Relaxed structures from a DFT study of one Ag atom on free-standing graphene with a single C vacancy whose 3 rim atoms are replaced by N

They can include metastable forms and reference structures, such as a clean host or a free molecule. Learned potentials proposed many of the starting structures, and made any amorphous part.

A slab (C68N3, net moment 1 μB), relaxed in r2SCAN+rVV10:
71
Lattice="14.7285 0 0 -7.3642 12.7552 0 0 0 14" pbc="T T F"
N -0.002 1.494 6.823
C -1.171 2.133 6.937
C 1.166 2.132 6.939
C 7.361 0 7.022
C 2.408 1.39 6.997
C 4.894 1.412 7.023
C 7.361 1.417 7.023
C 9.829 1.412 7.02
C 12.315 1.39 6.993
C 3.641 2.104 7.009
C 6.125 2.123 7.025
C 8.597 2.123 7.024
C 11.082 2.104 7.006
C 3.668 3.534 7.014
C 6.131 3.543 7.033
C 8.592 3.543 7.033
C 11.055 3.534 7.013
C -1.224 3.555 6.995
C 1.218 3.555 6.996
C 4.899 4.247 7.032
C 9.823 4.247 7.032
C -2.455 4.253 7.019
C -0.003 4.263 6.995
C 2.449 4.253 7.019
C 7.361 4.254 7.044
C -2.457 5.669 7.034
C -0.003 5.678 7.014
C 2.452 5.669 7.033
C -1.23 6.379 7.028
C 1.225 6.379 7.028
C 3.679 6.378 7.048
C 11.044 6.378 7.05
C -1.229 7.794 7.037
C 1.224 7.794 7.036
C -0.003 8.502 7.034
C 2.448 8.501 7.048
C -0.003 9.919 7.032
C 2.441 9.914 7.048
C -1.227 10.627 7.034
C 1.221 10.627 7.032
C -3.671 12.034 7.048
C -1.227 12.046 7.026
C 1.222 12.046 7.024
C 3.665 12.034 7.043
C -2.454 12.752 7.025
C 2.448 12.752 7.021
C 4.906 5.671 7.052
C 7.361 5.675 7.067
C 9.817 5.671 7.053
C 6.135 6.39 7.075
C 8.587 6.39 7.075
C -3.683 7.794 7.062
C 3.678 7.794 7.059
C 6.136 7.813 7.099
C 8.587 7.813 7.101
C -4.908 8.506 7.087
C -2.454 8.501 7.051
C 4.902 8.506 7.084
C 7.361 8.554 7.126
C -4.895 9.92 7.095
C -2.446 9.914 7.051
C 4.889 9.92 7.091
C -3.671 10.623 7.068
C 3.665 10.622 7.063
C 6.091 10.681 7.147
C -4.928 12.698 7.072
C 4.922 12.697 7.068
C 7.361 9.98 7.166
C -6.097 10.681 7.15
N -6.065 12.015 7.177
N 6.059 12.014 7.172

A slab (C68N3, net moment 1 μB), relaxed in r2SCAN+rVV10:
71
Lattice="14.7285 0 0 -7.3642 12.7552 0 0 0 14" pbc="T T F"
N 6.059 12.015 6.828
C 7.361 5.675 6.947
C 6.135 6.39 6.942
C 8.587 6.39 6.941
C 6.136 7.813 6.923
C 8.587 7.813 6.924
C -4.907 8.506 6.936
C 4.903 8.506 6.936
C 7.361 8.554 6.901
C -4.894 9.919 6.934
C 4.89 9.92 6.928
C 7.362 9.979 6.864
C -6.096 10.68 6.886
C 6.092 10.681 6.871
N -6.065 12.013 6.868
C 4.922 12.698 6.932
C 7.361 0 6.99
C 2.408 1.39 7.018
C 4.893 1.412 6.992
C 7.361 1.417 6.986
C 9.829 1.412 6.981
C 12.314 1.391 6.998
C 3.64 2.103 7.002
C 6.125 2.123 6.985
C 8.597 2.123 6.98
C 11.081 2.104 6.987
C 3.667 3.534 6.99
C 6.131 3.542 6.976
C 8.592 3.543 6.971
C 11.055 3.534 6.979
C -1.224 3.556 6.989
C 1.218 3.555 6.995
C 4.899 4.247 6.975
C 9.823 4.247 6.968
C -2.455 4.253 6.968
C -0.003 4.264 6.99
C 2.449 4.253 6.978
C 7.361 4.254 6.965
C -2.457 5.669 6.959
C -0.003 5.678 6.973
C 2.452 5.669 6.965
C 4.906 5.671 6.958
C 9.816 5.671 6.954
C -1.23 6.38 6.963
C 1.225 6.379 6.966
C 3.679 6.378 6.958
C 11.044 6.378 6.953
C -3.683 7.794 6.951
C -1.229 7.794 6.964
C 1.224 7.794 6.966
C 3.678 7.794 6.953
C -2.454 8.501 6.961
C -0.003 8.502 6.97
C 2.449 8.501 6.961
C -2.446 9.914 6.968
C -0.002 9.919 6.979
C 2.441 9.914 6.965
C -3.671 10.622 6.958
C -1.226 10.627 6.982
C 1.221 10.627 6.98
C 3.666 10.623 6.951
C -3.67 12.033 6.977
C -1.227 12.046 6.99
C 1.222 12.046 6.987
C 3.665 12.034 6.966
C -4.928 12.697 6.958
C -2.454 12.751 6.993
C 2.449 12.752 6.985
C -1.172 2.134 7.052
C 1.165 2.133 7.061
N -0.005 1.496 7.172

A slab (AgC68N3), relaxed in r2SCAN+rVV10:
72
Lattice="14.7285 0 0 -7.3642 12.7552 0 0 0 14" pbc="T T F"
C -0.001 8.504 5.946
C 4.913 0 6.037
C 7.363 0.001 5.995
C 9.813 0 6.038
C 7.363 1.418 6.021
C 6.129 2.125 6.041
C 8.597 2.125 6.039
C 6.135 3.542 6.05
C 8.592 3.542 6.047
C 4.904 4.246 6.047
C 9.822 4.246 6.044
C -2.458 4.256 6.037
C -0.001 4.268 6.047
C 2.456 4.256 6.04
C 7.363 4.252 6.049
C -2.457 5.671 5.994
C -0.001 5.679 5.984
C 2.455 5.671 5.997
C 4.909 5.669 6.034
C 9.817 5.669 6.03
C -1.23 6.38 5.969
C 1.228 6.38 5.971
C 3.682 6.377 6.007
C 11.044 6.377 6.002
C -3.682 7.792 6
C -1.228 7.795 5.952
C 1.226 7.795 5.955
C 3.68 7.792 6.004
C -4.908 8.5 6.049
C -2.455 8.501 5.973
C 2.452 8.501 5.977
C -2.448 9.916 5.987
C -0.001 9.921 5.952
C 2.445 9.916 5.991
C -1.226 10.63 5.969
C 1.223 10.63 5.971
C -1.226 12.047 5.991
C 1.224 12.047 5.992
C 4.897 1.415 6.064
C 9.829 1.415 6.063
C 3.65 2.108 6.115
C 11.076 2.108 6.112
C 3.673 3.535 6.068
C 11.053 3.534 6.064
C -1.228 3.563 6.081
C 1.226 3.563 6.082
C 7.363 5.671 6.057
C 6.138 6.384 6.055
C 8.588 6.384 6.053
C 6.14 7.806 6.081
C 8.587 7.806 6.079
C 4.905 8.5 6.053
C 7.363 8.539 6.128
C -4.894 9.912 6.09
C 4.891 9.911 6.093
C -3.67 10.622 6.051
C 3.667 10.622 6.055
C -3.667 12.037 6.083
C 3.664 12.036 6.085
C 2.415 1.395 6.21
C 12.311 1.395 6.207
C -1.186 2.153 6.222
C 1.183 2.153 6.224
C 7.363 9.965 6.219
C -6.094 10.654 6.229
C 6.09 10.653 6.23
C -4.91 12.705 6.224
C 4.907 12.705 6.223
N -0.001 1.53 6.367
N -6.042 11.992 6.367
N 6.039 11.991 6.366
Ag 14.721 0 8.054

A slab (C68N3, net moment 1 μB), relaxed in r2SCAN+rVV10:
71
Lattice="14.7285 0 0 -7.3642 12.7552 0 0 0 14" pbc="T T F"
N -0.011 1.498 6.817
C 2.405 1.388 6.895
C 4.893 1.41 6.948
C -1.172 2.14 6.934
C 1.161 2.134 6.886
C 3.638 2.101 6.929
C 3.667 3.533 6.948
N -6.069 12.003 6.945
C -4.93 12.693 6.931
C 7.363 0 6.969
C 7.362 1.417 6.971
C 9.83 1.412 6.99
C 12.316 1.393 6.999
C 6.125 2.122 6.962
C 8.598 2.123 6.983
C 11.082 2.105 6.994
C 6.131 3.541 6.97
C 8.592 3.542 6.988
C 11.056 3.535 6.993
C -1.224 3.56 6.981
C 1.218 3.556 6.951
C 4.899 4.245 6.966
C 9.824 4.247 6.995
C -2.454 4.256 7.001
C -0.002 4.266 6.97
C 2.449 4.253 6.962
C 7.361 4.252 6.985
C -2.456 5.671 7.005
C -0.001 5.681 6.985
C 2.454 5.67 6.979
C 4.907 5.669 6.983
C 7.362 5.674 6.998
C 9.818 5.67 7.004
C -3.683 6.378 7.008
C -1.228 6.381 6.998
C 1.227 6.381 6.984
C 3.681 6.378 6.983
C 6.137 6.388 7
C 8.589 6.388 7.007
C -3.68 7.793 7.008
C -1.226 7.795 6.997
C 1.227 7.795 6.986
C 3.681 7.795 6.988
C 6.138 7.811 7.016
C 8.589 7.811 7.017
C -4.905 8.503 7.014
C -2.451 8.501 6.999
C 0 8.504 6.988
C 2.452 8.502 6.987
C 4.906 8.507 7.003
C 7.363 8.551 7.031
C -4.891 9.916 7.004
C -2.443 9.914 6.987
C 0.001 9.92 6.981
C 2.445 9.916 6.99
C 4.895 9.922 7.018
C -3.669 10.621 6.983
C -1.224 10.628 6.978
C 1.225 10.628 6.979
C 3.67 10.624 7.007
C -6.093 10.674 7.004
C -3.671 12.032 6.96
C -1.226 12.045 6.968
C 1.226 12.046 6.973
C 3.672 12.036 7.001
C -2.454 12.75 6.957
C 2.453 12.753 6.98
C 7.365 9.976 7.056
C 6.099 10.68 7.086
C 4.928 12.701 7.06
N 6.064 12.013 7.183
